Relaxed surfaces of ZrNb3O6 (P6322)

Miller indices refer to the conventional cell with roughly a = 5.0 Å, c = 11.2 Å. A slab's termination, or an adsorbate's site, needn't be the most stable one. Unless it was free, the lattice is the bulk crystal's, which may come from another functional.

A (0001) slab (12 Nb, 24 O and 4 Zr atoms), relaxed in r2SCAN:
40
Lattice="5.035 0 0 0 8.7208 0 0 0 25.9548" pbc="T T F"
Zr 2.823 7.103 7.934
O 4.586 7.566 8.569
O 1.862 8.653 8.849
O 1.631 5.757 8.933
O 4.22 1.487 9.059
O 1.694 2.908 9.053
O 4.147 4.406 9.068
Nb 3.433 0.009 10.239
Nb 0.86 1.467 10.211
Nb 0.817 4.33 10.246
Nb 0.835 7.278 10.235
Nb 3.381 2.919 10.261
Nb 3.256 5.787 10.339
O 1.741 0.05 11.57
O 4.208 1.456 11.605
O 1.721 2.846 11.594
O 4.253 4.359 11.642
O 1.569 5.797 11.63
O 4.195 7.223 11.607
Zr 2.54 1.447 12.966
Zr 5.012 5.807 12.989
O 0.949 1.436 14.325
O 3.357 2.862 14.347
O 3.344 5.817 14.35
O 3.299 8.719 14.313
O 0.777 4.411 14.385
O 0.797 7.207 14.36
Nb 4.296 1.427 15.615
Nb 1.683 2.918 15.72
Nb 4.119 4.37 15.715
Nb 1.657 5.827 15.743
Nb 4.172 7.28 15.693
Nb 1.7 8.69 15.709
O 3.405 0.045 16.887
O 3.333 5.847 16.896
O 0.824 7.268 16.902
O 0.886 1.396 17.022
O 0.656 4.292 17.106
O 2.967 3.206 17.385
Zr 4.73 2.742 18.021

A (0001) slab (6 Nb, 12 O and 2 Zr atoms), relaxed in r2SCAN with the first 10 atoms held:
20
Lattice="5.035 0 0 -2.5175 4.3604 0 0 0 24.5761" pbc="T T F"
O 0.83 1.498 10.22
O -1.636 2.893 10.22
O 0.805 4.331 10.22
Zr 0 2.907 11.599
O -0.83 1.498 12.977
O 1.636 2.893 12.977
O -0.805 4.331 12.977
Nb 3.381 0 14.337
Nb 0.827 1.432 14.337
Nb -1.691 2.928 14.337
O 0.83 1.47 7.708
O -1.659 2.906 7.708
O 0.829 4.344 7.708
Nb 1.657 0.034 8.866
Nb 4.177 1.418 8.866
Nb 1.718 2.909 8.866
O -0.775 1.466 15.758
O 1.636 2.956 15.758
O -0.86 4.299 15.758
Zr 2.517 1.453 16.783

A (11-20) slab (30 Nb, 60 O and 10 Zr atoms), relaxed in r2SCAN:
100
Lattice="8.7208 0 0 0 10.9548 0 0 0 28.4511" pbc="T T F"
Nb 1.349 5.48 7.676
Nb 4.36 5.477 7.723
Nb 7.372 5.475 7.676
O 5.907 4.038 8.382
O 8.668 3.968 8.396
O 2.917 4.265 8.406
O 5.804 6.69 8.406
O 2.814 6.917 8.382
O 0.053 6.987 8.396
Zr 7.267 2.738 9.433
Zr 1.454 8.217 9.433
O 5.89 1.25 9.92
O 8.648 1.291 9.942
O 0.073 9.664 9.942
O 2.831 9.704 9.92
O 2.913 1.364 10.097
Nb 5.81 5.433 10.066
Nb 0 5.477 10.072
Nb 2.91 5.522 10.066
O 5.808 9.591 10.097
Nb 4.36 0 10.701
Nb 1.43 0.045 10.777
Nb 7.291 10.91 10.777
O 1.476 4.133 10.952
O 4.33 4.14 10.977
O 7.272 4.097 10.959
O 4.391 6.815 10.977
O 7.245 6.821 10.952
O 1.449 6.857 10.959
Zr 2.89 2.733 11.606
Zr 5.83 8.222 11.606
O 4.322 1.293 12.419
O 4.398 9.662 12.419
O 1.508 1.347 12.487
O 7.213 9.608 12.487
O 7.239 1.378 12.551
Nb 1.436 5.466 12.631
Nb 4.36 5.477 12.638
Nb 7.285 5.489 12.631
O 1.482 9.576 12.551
Nb 0 0 13.241
Nb 5.798 0.003 13.318
Nb 2.923 10.952 13.318
O 2.906 4.144 13.39
O 5.815 6.811 13.39
O 5.851 4.145 13.468
O 8.694 4.143 13.512
O 0.027 6.811 13.512
O 2.869 6.81 13.468
Zr 7.276 2.739 14.226
Zr 1.445 8.216 14.226
O 8.694 1.334 14.939
O 0.027 9.621 14.939
O 5.851 1.333 14.983
O 2.869 9.622 14.983
O 2.906 1.334 15.061
Nb 2.923 5.481 15.133
Nb 5.798 5.474 15.133
O 5.815 9.621 15.061
Nb 0 5.477 15.21
Nb 1.436 0.012 15.82
Nb 4.36 0 15.813
Nb 7.285 10.943 15.82
O 7.239 4.099 15.9
O 1.482 6.856 15.9
O 1.508 4.13 15.964
O 4.322 4.184 16.032
O 4.398 6.771 16.032
O 7.213 6.825 15.964
Zr 2.89 2.744 16.845
Zr 5.83 8.211 16.845
O 1.476 1.344 17.499
O 4.33 1.337 17.474
O 7.272 1.38 17.493
O 1.449 9.575 17.493
O 4.391 9.617 17.474
O 7.245 9.611 17.499
Nb 1.43 5.432 17.674
Nb 7.291 5.522 17.674
Nb 4.36 5.477 17.751
Nb 0 0 18.379
Nb 5.81 0.045 18.385
O 2.913 4.114 18.354
O 5.808 6.841 18.354
Nb 2.91 10.91 18.385
O 5.89 4.227 18.531
O 8.648 4.187 18.509
O 2.831 6.728 18.531
O 0.073 6.768 18.509
Zr 7.267 2.74 19.018
Zr 1.454 8.215 19.018
O 2.917 1.212 20.045
O 5.804 9.742 20.045
O 5.907 1.44 20.069
O 8.668 1.51 20.055
O 0.053 9.445 20.055
O 2.814 9.515 20.069
Nb 4.36 0 20.729
Nb 7.372 0.002 20.775
Nb 1.349 10.953 20.775

A (10-10) slab (18 Nb, 36 O and 6 Zr atoms), relaxed in r2SCAN:
60
Lattice="5.035 0 0 0 10.9548 0 0 0 28.0813" pbc="T T F"
O 3.221 1.347 7.533
Nb 1.78 10.924 7.603
O 1.553 4.11 7.681
Zr 2.577 2.845 8.8
O 0.934 1.318 8.948
Nb 4.247 10.952 8.903
Nb 0.773 5.347 8.959
O 4.251 6.766 9.02
O 0.892 9.584 8.961
O 4.162 4.082 9.095
Zr 4.985 8.206 10.247
O 3.361 1.33 10.345
O 1.584 6.776 10.339
Nb 1.718 0.023 10.408
O 1.666 4.145 10.43
Nb 3.291 5.464 10.412
O 3.424 9.63 10.409
Nb 4.206 0.02 11.844
O 4.204 6.83 11.801
O 0.824 9.657 11.806
O 0.832 1.367 11.902
O 4.207 4.135 11.937
Nb 0.819 5.496 11.861
Nb 1.71 0.022 13.29
O 3.417 1.363 13.322
Zr 5.033 2.757 13.308
O 1.616 4.16 13.334
Nb 3.326 5.5 13.293
O 1.677 6.847 13.368
O 3.355 9.631 13.366
O 0.841 1.369 14.713
O 4.197 4.154 14.716
O 0.901 9.637 14.747
Nb 4.227 0.023 14.788
Nb 0.807 5.499 14.791
O 4.136 6.84 14.759
Zr 2.52 8.234 14.773
O 3.345 9.613 16.145
Nb 1.698 0.018 16.22
Nb 3.346 5.498 16.237
O 1.685 6.845 16.18
O 3.348 1.352 16.281
O 1.693 4.179 16.276
O 0.934 1.299 17.742
O 4.129 4.153 17.673
Nb 0.8 5.5 17.673
O 4.192 6.808 17.737
O 0.852 9.623 17.651
Nb 4.262 10.942 17.67
Zr 2.567 2.729 17.834
O 3.391 9.559 18.986
O 3.301 1.288 19.061
O 1.626 4.107 19.121
O 1.583 6.796 19.133
Nb 1.745 10.824 19.122
Nb 3.306 5.474 19.178
Zr 4.976 8.322 19.281
O 0.964 9.587 20.4
Nb 0.737 5.447 20.479
O 4.331 6.824 20.548

A (10-11) slab (18 Nb, 36 O and 6 Zr atoms), relaxed in r2SCAN with the first 22 atoms held:
60
Lattice="5.035 0 0 2.5175 11.7907 0 0 0 27.3182" pbc="T T F"
O 3.323 11.431 11.551
Nb 3.344 4.006 11.716
O 5.865 8.361 11.909
O 1.636 5.283 12.186
Nb 4.208 9.648 12.351
O 4.23 2.202 12.571
Zr 5.035 6.559 12.709
O 5.917 10.899 12.887
Nb 0.864 3.476 13.046
O 3.399 7.845 13.205
Zr 5.035 0.394 13.384
O 4.23 4.751 13.522
Nb 6.726 9.095 13.741
O 1.636 1.67 13.907
O 3.348 10.383 14.184
Nb 3.344 2.947 14.377
O 5.84 7.313 14.541
O 1.687 4.186 14.941
Nb 4.171 8.566 15.072
O 4.205 1.154 15.203
O 5.84 9.818 15.603
Nb 0.827 2.394 15.767
O 3.495 1.228 7.651
O 3.709 6.763 7.93
O 3.206 9.956 7.928
Nb 6.771 11.338 8.383
O 1.825 3.871 8.567
Zr 2.56 8.108 8.801
O 0.868 0.719 8.924
Zr 2.464 1.972 9.122
Nb 3.332 5.194 9.055
O 5.926 9.525 9.152
O 1.698 6.409 9.57
Nb 4.231 10.729 9.645
O 4.132 3.397 9.853
O 3.342 0.165 10.169
Nb 5.851 4.619 10.293
O 3.344 8.926 10.51
O 4.193 5.8 10.897
Nb 6.692 10.188 11.025
O 1.702 2.85 11.152
O 3.335 6.765 15.976
O 4.125 3.638 16.216
Nb 6.712 8.037 16.417
O 1.68 0.602 16.655
Zr 2.51 4.962 16.847
O 3.396 9.289 16.906
Nb 3.357 1.844 17.091
O 5.903 6.23 17.254
Zr 4.967 10.563 17.53
O 1.694 3.16 17.575
Nb 4.239 7.504 17.821
O 4.139 0.083 17.994
O 5.897 8.823 18.269
Nb 0.79 1.365 18.477
O 3.209 5.763 18.59
O 4.154 2.467 18.891
Nb 1.733 7.062 19.024
O 4.32 11.367 19.282
Nb 3.27 0.87 19.725

A (11-22) slab (30 Nb, 60 O and 10 Zr atoms), relaxed in r2SCAN:
100
Lattice="8.7208 0 0 0 12.0564 0 0 0 26.8101" pbc="T T F"
O 0.047 5.418 7.632
O 2.888 5.46 7.648
O 1.48 8.43 8.072
Nb 2.998 3.681 8.449
Nb 8.683 3.623 8.509
O 1.556 2.079 8.589
Nb 5.803 3.539 8.569
Zr 1.43 6.379 8.586
O 4.304 1.967 8.652
O 7.285 2.134 8.704
O 1.545 10.958 8.822
Zr 2.903 0.346 8.946
O 4.27 10.853 8.874
O 7.288 10.833 9.08
Nb 2.894 9.347 9.248
Nb 0.004 9.374 9.184
Nb 5.752 9.335 9.253
O 1.454 4.482 9.755
O 4.382 4.478 9.846
O 7.257 4.514 9.813
O 5.814 7.337 10.142
O 0.021 7.473 10.139
O 2.853 7.444 10.188
Nb 1.45 2.564 10.69
Nb 7.287 2.577 10.741
Nb 4.358 2.529 10.752
O 2.892 0.983 10.918
O 5.858 0.966 10.969
O 8.68 0.978 10.977
Zr 7.251 11.424 11.012
Zr 5.818 5.425 11.05
O 8.681 9.821 11.241
O 2.889 9.806 11.321
O 5.848 9.81 11.292
Nb 1.422 8.234 11.495
Nb 4.358 8.237 11.462
Nb 7.28 8.225 11.48
O 5.815 3.43 12.017
O 0.055 3.391 12.106
O 2.863 3.385 12.091
O 4.399 6.318 12.43
O 7.217 6.309 12.437
O 1.459 6.252 12.499
Nb 2.914 1.473 13.037
Nb 5.803 1.476 13.029
Nb -0.001 1.467 13.051
O 1.494 11.948 13.233
O 7.261 12.005 13.178
O 4.318 11.945 13.253
Zr 1.463 4.311 13.405
Zr 2.898 10.339 13.405
O 1.494 8.731 13.578
O 4.318 8.734 13.557
O 7.261 8.674 13.632
Nb 2.914 7.149 13.773
Nb 5.803 7.147 13.781
Nb -0.001 7.156 13.759
O 1.459 2.371 14.311
O 4.399 2.304 14.38
O 7.217 2.313 14.373
O 0.055 5.232 14.704
O 2.863 5.238 14.719
O 5.815 5.192 14.793
Nb 1.422 0.388 15.315
Nb 4.358 0.386 15.348
Nb 7.28 0.397 15.33
O 2.889 10.873 15.489
O 5.848 10.869 15.518
O 8.681 10.858 15.569
Zr 5.818 3.197 15.76
O 8.68 7.644 15.834
O 5.858 7.657 15.841
Zr 7.251 9.255 15.798
O 2.892 7.639 15.892
Nb 7.287 6.045 16.069
Nb 1.45 6.059 16.12
Nb 4.358 6.093 16.059
O 2.853 1.179 16.622
O 0.021 1.149 16.671
O 5.814 1.286 16.668
O 4.382 4.145 16.964
O 7.257 4.109 16.997
O 1.454 4.141 17.055
Nb 0.004 11.305 17.626
Nb 2.894 11.332 17.562
Nb 5.752 11.344 17.557
O 7.288 9.846 17.73
Zr 2.903 8.276 17.864
O 4.27 9.826 17.936
O 1.545 9.721 17.988
O 7.285 6.489 18.106
Zr 1.43 2.243 18.224
Nb 5.803 5.084 18.241
O 1.556 6.544 18.221
O 4.304 6.655 18.158
Nb 8.683 5 18.301
Nb 2.998 4.942 18.361
O 1.48 0.193 18.738
O 0.047 3.204 19.178
O 2.888 3.163 19.162

A (21-30) slab (42 Nb, 84 O and 14 Zr atoms), relaxed in r2SCAN:
140
Lattice="10.9548 0 0 0 13.3213 0 0 0 28.7501" pbc="T T F"
Nb 5.461 10.026 7.755
Nb 5.509 7.387 8.233
O 4.01 11.463 8.17
Nb 5.517 4.513 8.731
O 3.962 8.846 8.716
O 7.033 8.845 8.671
O 1.387 1.38 9.225
Nb 5.5 1.639 9.234
O 4.257 6.018 9.197
O 6.93 6.089 9.198
Zr 2.773 10.44 9.453
O 4.095 3.185 9.68
O 6.719 3.201 9.719
O 1.301 11.875 9.701
Nb 5.435 12.11 9.659
O 9.643 12.056 9.772
Zr 8.211 7.645 9.957
Nb 0.108 0.228 10.18
O 9.655 9.094 10.214
O 1.258 9.2 10.204
O 6.814 0.302 10.267
O 4.116 0.451 10.259
Nb 5.503 9.202 10.265
Zr 2.586 2.016 10.618
O 9.703 6.382 10.712
Nb 10.91 10.706 10.737
Nb 5.508 6.337 10.848
O 6.818 10.863 10.845
O 1.362 6.345 10.908
O 4.115 10.806 10.896
Zr 8.218 12.382 11.199
O 1.305 3.472 11.332
Nb 0.029 7.909 11.292
Nb 5.448 3.519 11.356
O 9.599 3.516 11.431
O 4.136 7.923 11.443
O 6.865 7.943 11.445
O 9.669 0.575 11.77
Nb 0.007 5.037 11.777
O 1.329 0.64 11.851
Nb 5.442 0.653 11.925
O 4.142 5.117 11.99
O 6.824 5.053 12.005
Nb 0.003 2.19 12.384
O 4.152 2.237 12.409
Zr 2.744 6.651 12.372
O 9.629 11.137 12.372
O 6.79 2.273 12.487
O 1.343 11.102 12.466
Nb 5.487 11.119 12.504
Zr 8.229 3.773 12.926
O 1.324 8.167 12.978
O 9.584 8.206 13.034
O 6.793 12.708 12.964
Nb 10.954 12.691 12.953
Nb 5.466 8.293 13.071
O 4.125 12.68 13.06
O 9.649 5.323 13.463
O 1.29 5.406 13.457
Nb 10.947 9.793 13.45
Nb 5.479 5.4 13.631
O 4.143 9.891 13.643
O 6.815 9.83 13.668
O 9.609 2.564 14.033
Nb 5.47 2.546 14.137
O 1.346 2.556 14.134
Nb 10.943 6.934 14.077
O 4.14 6.979 14.097
Zr 2.738 11.42 14.084
O 6.808 7.036 14.164
O 6.823 4.105 14.616
Nb 10.947 4.115 14.613
O 1.33 12.946 14.586
O 4.132 4.097 14.717
Zr 8.215 8.562 14.666
Nb 5.466 13.048 14.673
O 9.617 13.003 14.653
Nb 0.001 1.26 15.119
O 9.62 10.091 15.107
O 1.338 10.152 15.082
O 4.172 1.337 15.287
O 6.767 1.254 15.293
Nb 5.469 10.189 15.3
O 9.602 7.302 15.69
Nb 10.943 11.689 15.679
O 4.107 11.776 15.716
Zr 2.752 2.888 15.824
O 1.316 7.273 15.786
Nb 5.476 7.291 15.797
O 6.802 11.815 15.772
Nb 0.009 8.863 16.246
O 1.313 4.388 16.263
O 9.63 4.423 16.341
O 6.82 8.88 16.284
Zr 8.222 0.01 16.378
Nb 5.481 4.47 16.366
O 4.151 8.845 16.378
O 1.347 1.608 16.745
O 9.619 1.543 16.761
Nb 10.919 6.007 16.825
O 6.807 6.021 16.899
Nb 5.484 1.623 16.973
O 4.192 6.086 16.98
O 4.122 3.145 17.319
O 1.387 12.039 17.305
O 9.614 12.059 17.307
Nb 10.925 3.141 17.394
O 6.782 3.189 17.419
Nb 5.507 12.073 17.458
Zr 2.74 7.6 17.551
O 6.839 0.316 17.843
Nb 0.03 0.323 17.902
O 1.34 9.119 17.906
O 9.593 9.176 17.855
O 4.226 0.279 18.038
Nb 5.432 9.276 18.013
Zr 8.063 4.644 18.132
O 9.593 6.21 18.491
O 1.337 6.359 18.483
Nb 0.025 10.78 18.485
O 6.736 10.782 18.547
O 4.178 10.888 18.536
Nb 5.585 6.432 18.57
Zr 2.733 12.337 18.793
O 1.241 3.46 19.031
O 4.165 7.926 18.979
O 6.779 8.107 19.049
O 9.573 3.476 19.07
Nb 10.913 7.872 19.091
Zr 8.251 9.542 19.298
Nb 0.022 5.022 19.516
O 6.864 5.281 19.525
O 1.453 0.571 19.552
O 9.734 0.643 19.553
Nb 0.04 2.148 20.019
O 9.44 11.136 20.034
O 1.556 11.137 20.08
Nb 0.031 12.595 20.517
O 9.487 8.519 20.58
Nb 10.939 9.956 20.995

A (11-21) slab (30 Nb, 60 O and 10 Zr atoms), relaxed in r2SCAN with the first 40 atoms held:
100
Lattice="8.7208 0 0 4.3604 11.2403 0 0 0 28.1931" pbc="T T F"
Nb 4.36 9.742 11.986
Nb 7.289 9.734 12.022
Nb 10.153 9.734 12.022
Zr 5.814 6.88 12.215
Nb 4.36 4.017 12.443
Nb 7.289 4.025 12.407
Nb 10.153 4.025 12.407
O 2.893 2.519 12.891
O 5.858 2.507 12.941
O 8.691 2.502 12.965
O 4.39 8.043 13.308
O 7.223 8.037 13.333
Zr 7.267 0.978 13.441
O 10.189 8.026 13.383
O 5.828 5.17 13.5
O 2.863 5.158 13.55
O 8.751 5.153 13.574
O 4.331 10.694 13.918
O 10.218 10.688 13.942
O 7.253 10.677 13.992
Nb 8.721 9.178 14.44
Nb 5.793 9.17 14.476
Nb 11.649 9.17 14.476
Zr 10.174 6.316 14.668
Nb 2.928 3.462 14.861
Nb 5.793 3.462 14.861
Nb 8.721 3.453 14.896
O 7.253 1.955 15.344
O 1.498 1.943 15.395
O 4.331 1.938 15.419
O 5.828 7.462 15.836
O 8.751 7.479 15.762
O 11.584 7.474 15.786
Zr 2.907 0.414 15.895
O 4.39 4.589 16.028
O 7.223 4.594 16.004
O 10.189 4.606 15.953
O 5.858 10.124 16.395
O 8.691 10.13 16.371
O 11.613 10.113 16.445
Nb 4.367 5.123 7.59
Nb 10.156 5.131 7.564
Nb 7.295 5.151 7.569
O 5.889 3.619 8.005
O 8.671 3.602 7.994
O 2.917 3.761 8.033
O 5.807 6.164 8.575
O 2.887 6.324 8.603
O 8.746 6.339 8.616
O 10.209 9.245 8.605
Zr 7.284 2.037 8.667
O 5.922 0.623 8.815
O 8.659 0.517 8.909
O 2.95 0.544 9.101
Nb 8.728 10.407 9.515
Nb 5.766 10.357 9.627
Nb 11.639 10.382 9.59
Zr 10.18 7.494 9.654
Nb 2.92 4.612 9.94
Nb 5.797 4.579 9.931
Nb 8.722 4.597 9.947
O 1.485 3.099 10.503
O 4.317 3.097 10.535
O 7.269 3.087 10.455
O 8.76 8.687 10.835
Zr 2.872 1.523 10.882
O 5.833 8.565 10.925
O 11.564 8.647 10.892
O 10.173 5.711 11.024
O 4.4 5.69 11.134
O 7.225 5.694 11.109
O 8.687 11.234 11.439
O 1.497 0.013 11.524
O 7.247 0.007 11.53
Nb 4.36 8.63 16.915
Nb 7.288 8.591 16.934
Nb 10.163 8.621 16.957
Zr 5.814 5.742 17.178
Nb 1.436 2.83 17.358
Nb 4.345 2.868 17.408
Nb 7.294 2.913 17.36
O 2.909 1.406 17.695
O 8.63 1.4 17.858
O 5.903 1.466 17.921
O 4.399 6.914 18.182
O 7.215 6.889 18.228
O 10.161 6.92 18.167
Zr 11.613 11.137 18.196
O 5.817 4.037 18.315
O 2.828 3.842 18.424
O 8.792 3.883 18.426
O 7.28 9.44 18.843
O 10.268 9.56 18.912
O 4.287 9.662 18.851
Nb 8.688 8.019 19.312
Nb 5.783 8.114 19.263
Zr 10.153 5.344 19.441
Nb 11.708 7.988 19.391
O 2.883 6.293 20.384
O 8.783 6.309 20.401

A (11-23) slab (30 Nb, 60 O and 10 Zr atoms), relaxed in r2SCAN with the first 40 atoms held:
100
Lattice="8.7208 0 0 4.3604 13.3059 0 0 0 25.3837" pbc="T T F"
Zr 5.814 3.906 11.039
O 2.863 1.814 11.645
O 5.828 1.843 11.603
O 8.751 1.8 11.666
Nb 7.289 6.631 11.912
Nb 10.153 6.631 11.912
Nb 4.36 6.651 11.882
O 2.893 8.209 12.019
O 5.858 8.239 11.976
O 8.691 8.253 11.956
Zr 7.267 9.845 12.075
O 11.613 11.481 12.132
O 8.691 11.437 12.195
O 5.858 11.451 12.174
Nb 7.289 13.059 12.238
Nb 10.153 13.059 12.238
Nb 4.36 13.038 12.268
O 10.189 4.541 12.547
O 4.39 4.584 12.484
O 7.223 4.57 12.505
Zr 1.453 2.477 13.111
O 1.468 0.414 13.676
O 4.39 0.371 13.738
O 7.223 0.385 13.718
Nb 2.928 5.202 13.985
Nb 5.793 5.202 13.985
Nb 8.721 5.222 13.955
O 4.331 6.824 14.028
O 10.218 6.81 14.049
O 7.253 6.78 14.091
Zr 2.907 8.416 14.148
O 10.218 10.022 14.247
O 7.253 10.052 14.204
O 4.331 10.008 14.267
Nb 5.793 11.63 14.31
Nb 8.721 11.609 14.341
Nb 11.649 11.63 14.31
O 2.863 3.141 14.578
O 5.828 3.112 14.62
O 8.751 3.155 14.557
O 1.671 4.163 7.361
O 5.912 11.212 7.721
O 8.641 11.198 7.675
Nb 4.396 9.592 7.8
Nb 7.269 9.563 7.844
Nb 10.126 9.578 7.797
O 11.615 11.102 7.927
O 1.609 1.138 7.972
O 4.328 1.101 8.035
Zr 7.289 12.617 8.011
O 7.299 1.28 8.096
Nb 2.954 2.723 8.146
Nb 5.829 2.668 8.17
Nb 8.766 2.73 8.191
O 10.175 7.481 8.373
O 7.27 7.633 8.448
O 4.357 7.665 8.411
Zr 10.124 5.38 8.886
O 4.376 3.309 9.576
O 7.261 3.329 9.612
O 1.482 3.297 9.661
Nb 2.92 8.113 9.838
Nb 5.794 8.1 9.817
Nb 8.733 8.12 9.832
O 4.335 9.738 9.883
O 7.258 9.703 9.945
O 10.205 9.704 9.882
Zr 11.623 11.335 9.9
Nb 1.446 1.238 10.144
O 4.333 12.936 10.133
O 10.221 12.948 10.12
O 7.255 12.961 10.059
Nb 4.366 1.215 10.183
Nb 7.294 1.252 10.177
O 2.836 6.051 10.43
O 8.754 6.059 10.441
O 5.823 5.968 10.489
Zr 5.805 1.109 15.461
O 10.196 12.24 15.722
O 4.346 12.271 15.741
O 7.25 12.263 15.731
Nb 1.436 3.714 16.025
Nb 7.291 3.735 16.02
Nb 4.357 3.762 15.995
O 2.879 5.186 16.098
O 8.664 5.383 16.13
Zr 7.264 7.086 16.094
O 5.882 5.38 16.152
O 2.919 8.733 16.216
O 8.614 8.565 16.328
Nb 4.362 10.194 16.411
Nb 7.291 10.206 16.438
Nb 10.138 10.175 16.401
O 5.96 8.618 16.508
O 4.398 1.826 16.569
O 7.243 1.808 16.569
O 1.459 1.779 16.837
Zr 5.778 13.185 16.876
O 8.749 10.722 17.645
O 5.798 11.078 17.632

A (10-13) slab (24 Nb, 48 O and 8 Zr atoms), relaxed in r2SCAN with the first 32 atoms held:
80
Lattice="5.035 0 0 2.5175 17.0624 0 0 0 25.9605" pbc="T T F"
Nb 5.862 9.452 10.881
O 1.712 11.446 10.985
Zr 2.517 13.423 11.128
O 3.348 15.388 11.28
Nb 1.654 0.347 11.361
O 0.83 2.369 11.443
Zr 5.035 4.334 11.595
O 4.23 6.311 11.738
Nb 3.344 8.305 11.842
O 4.205 10.275 11.966
O 5.917 14.319 12.176
Nb 6.726 16.312 12.281
O 3.323 1.198 12.423
O 1.636 5.209 12.661
Nb 5.899 7.207 12.761
O 1.636 9.206 12.861
O 3.323 13.216 13.099
Nb 4.208 15.165 13.241
O 0.882 0.095 13.346
O 4.205 4.139 13.557
Nb 3.344 6.109 13.681
O 4.23 8.103 13.785
Zr 5.035 10.08 13.928
O 5.865 12.045 14.08
Nb 6.689 14.067 14.161
O 5.865 16.088 14.242
Zr 2.517 0.991 14.394
O 1.712 2.968 14.537
Nb 0.827 4.962 14.641
O 1.687 6.932 14.765
O 3.399 10.976 14.975
Nb 4.208 12.969 15.08
O 1.644 6.85 7.245
O 0.79 3.077 7.649
O 4.048 15.016 7.742
Nb 1.673 4.947 7.828
O 4.23 11.153 8.097
Nb 3.464 13.066 8.272
O 3.264 1.569 8.46
Zr 4.848 16.58 8.509
Nb 4.154 3.766 8.593
Zr 2.53 7.563 8.819
O 3.298 5.708 8.901
O 1.754 9.689 8.967
Nb 5.897 11.788 9.061
O 6.823 13.751 9.27
O 0.827 0.571 9.373
Nb 1.677 2.611 9.473
O 0.84 4.587 9.697
O 4.163 8.598 9.873
Nb 3.395 10.617 9.953
O 4.223 12.588 10.169
O 5.836 16.527 10.327
Nb 4.18 1.446 10.407
O 3.4 3.4 10.562
O 1.683 7.507 10.778
O 3.334 14.895 15.203
O 4.187 1.865 15.393
Nb 3.387 3.829 15.552
O 4.165 5.821 15.631
O 5.884 9.806 15.818
Nb 6.715 11.778 16.024
O 5.911 13.781 16.116
O 1.684 0.713 16.286
Nb 0.852 2.712 16.497
O 1.733 4.745 16.528
O 3.327 8.693 16.637
Zr 2.538 6.869 16.733
Nb 4.17 10.623 16.917
O 3.306 12.713 17.012
O 6.79 16.634 17.123
Zr 2.538 14.797 17.163
Nb 3.423 1.496 17.344
O 4.213 3.428 17.409
Nb 1.681 9.456 17.7
O 5.833 11.329 17.851
Nb 0.87 0.395 18.18
O 1.744 2.195 18.335
O 1.682 7.565 18.325
O 3.564 15.519 18.642
